Relaxed point defects in TiScFe4 (F-43m)

Each is one defect in a periodic cell, named by the atoms that it adds and removes. Nearby atoms may have rearranged, and its site needn't be the most stable one. Unless it was free, the lattice is the bulk crystal's, which may come from another functional.

One Sc vacancy (Fe32Sc7Ti8, net moment 55.1 μB), relaxed in r2SCAN:
47
Lattice="6.9469 0 -6.9469 -6.9469 -6.9469 0 0 6.9469 -6.9469" pbc="T T T"
Ti 0.067 0.067 -13.827
Ti 3.406 3.406 -13.827
Sc 5.21 5.21 -12.16
Fe 0.871 -0.851 -11.291
Fe -0.851 0.871 -11.291
Fe 4.324 2.603 -11.291
Fe 2.603 4.324 -11.291
Ti 3.406 0.067 -10.488
Ti 0.067 3.406 -10.488
Ti -0.002 -3.472 -10.419
Ti -3.472 -0.002 -10.419
Fe -0.863 -0.863 -9.557
Fe 0.871 0.871 -9.57
Fe 2.603 2.603 -9.57
Fe 4.337 4.337 -9.557
Sc 1.74 -1.737 -8.684
Sc -1.737 1.74 -8.684
Sc 5.21 1.734 -8.684
Sc 1.734 5.21 -8.684
Fe 0.871 -4.344 -7.798
Fe -0.863 -2.61 -7.81
Fe -2.61 -0.863 -7.81
Fe 4.341 -0.867 -7.814
Fe -4.344 0.871 -7.798
Fe 2.602 0.871 -7.814
Fe 0.871 2.602 -7.814
Fe -0.867 4.341 -7.814
Ti -3.472 -3.472 -6.948
Ti -0.002 -0.002 -6.948
Fe -0.851 -4.344 -6.076
Fe 0.871 -2.623 -6.076
Fe -4.344 -0.851 -6.076
Fe 2.602 -0.867 -6.076
Fe -2.623 0.871 -6.076
Fe 4.341 0.871 -6.076
Fe -0.867 2.602 -6.076
Fe 0.871 4.341 -6.076
Sc -1.737 -1.737 -5.207
Sc 1.737 1.737 -5.21
Fe -2.606 -4.345 -4.345
Fe -4.345 -2.606 -4.345
Fe 0.871 -0.867 -4.345
Fe -0.867 0.871 -4.345
Fe -4.345 -4.345 -2.606
Fe -2.606 -2.606 -2.606
Fe -0.867 -0.867 -2.606
Fe 0.871 0.871 -2.606

One Ti vacancy (Fe32Sc8Ti7, net moment 56.9 μB), relaxed in r2SCAN:
47
Lattice="6.9469 0 -6.9469 -6.9469 -6.9469 0 0 6.9469 -6.9469" pbc="T T T"
Ti 3.473 3.473 -13.881
Sc 1.658 1.658 -12.236
Sc 5.289 5.289 -12.236
Fe 0.891 -0.891 -11.252
Fe -0.891 0.891 -11.252
Fe 4.336 2.611 -11.283
Fe 2.611 4.336 -11.283
Ti 3.473 0.012 -10.42
Ti 0.012 3.473 -10.42
Ti 6.935 3.473 -10.42
Ti 3.473 6.935 -10.42
Fe -0.871 -0.871 -9.555
Fe 0.871 0.871 -9.555
Fe 2.611 2.611 -9.558
Fe 4.336 4.336 -9.558
Sc 1.733 -1.733 -8.68
Sc -1.733 1.733 -8.68
Sc 5.289 1.658 -8.604
Sc 1.658 5.289 -8.604
Fe 0.891 -4.305 -7.838
Fe -0.871 -2.608 -7.818
Fe -2.608 -0.871 -7.818
Fe 4.305 -0.891 -7.838
Fe -4.305 0.891 -7.838
Fe 2.608 0.871 -7.818
Fe 0.871 2.608 -7.818
Fe -0.891 4.305 -7.838
Ti 3.473 3.473 -6.959
Ti 0 0 -6.947
Fe -0.891 -4.305 -6.056
Fe 0.871 -2.608 -6.075
Fe -4.305 -0.891 -6.056
Fe 2.608 -0.871 -6.075
Fe -2.608 0.871 -6.075
Fe 4.305 0.891 -6.056
Fe -0.871 2.608 -6.075
Fe 0.891 4.305 -6.056
Sc -1.733 -1.733 -5.214
Sc 1.733 1.733 -5.214
Fe -2.611 -4.335 -4.335
Fe -4.335 -2.611 -4.335
Fe 0.871 -0.871 -4.339
Fe -0.871 0.871 -4.339
Fe -4.335 -4.335 -2.611
Fe -2.611 -2.611 -2.611
Fe -0.891 -0.891 -2.642
Fe 0.891 0.891 -2.642

One Fe vacancy (Fe31Sc8Ti8, net moment 53.1 μB), relaxed in r2SCAN:
47
Lattice="6.9469 0 -6.9469 -6.9469 -6.9469 0 0 6.9469 -6.9469" pbc="T T T"
Ti 0.01 0.01 -13.884
Ti 3.488 3.488 -13.889
Sc 5.229 5.229 -12.155
Sc 1.76 1.76 -12.134
Fe 0.869 -0.866 -11.283
Fe -0.866 0.869 -11.283
Fe 4.369 2.642 -11.252
Fe 2.642 4.369 -11.252
Ti 3.488 0.004 -10.406
Ti 0.004 3.488 -10.406
Fe -0.902 -0.902 -9.564
Fe 0.867 0.867 -9.55
Fe 2.642 2.642 -9.525
Sc 1.733 -1.743 -8.69
Sc -1.743 1.733 -8.69
Sc 5.229 1.739 -8.665
Sc 1.739 5.229 -8.665
Fe 0.869 -4.336 -7.813
Fe -0.902 -2.618 -7.849
Fe -2.618 -0.902 -7.849
Fe 4.351 -0.863 -7.809
Fe -4.336 0.869 -7.813
Fe 2.613 0.867 -7.82
Fe 0.867 2.613 -7.82
Fe -0.863 4.351 -7.809
Ti -0.025 -0.025 -6.972
Ti 3.439 3.439 -6.885
Fe -0.866 -4.336 -6.078
Fe 0.867 -2.603 -6.08
Fe -4.336 -0.866 -6.078
Fe 2.613 -0.874 -6.08
Fe -2.603 0.867 -6.08
Fe 4.34 0.87 -6.077
Fe -0.874 2.613 -6.08
Fe 0.87 4.34 -6.077
Sc -1.743 -1.743 -5.214
Sc 1.717 1.717 -5.23
Fe -2.608 -4.341 -4.341
Fe -4.341 -2.608 -4.341
Fe 0.867 -0.874 -4.334
Fe -0.874 0.867 -4.334
Ti 3.439 0.062 -3.508
Ti 0.062 3.439 -3.508
Fe -4.341 -4.341 -2.608
Fe -2.604 -2.604 -2.604
Fe -0.863 -0.863 -2.596
Fe 0.87 0.87 -2.607
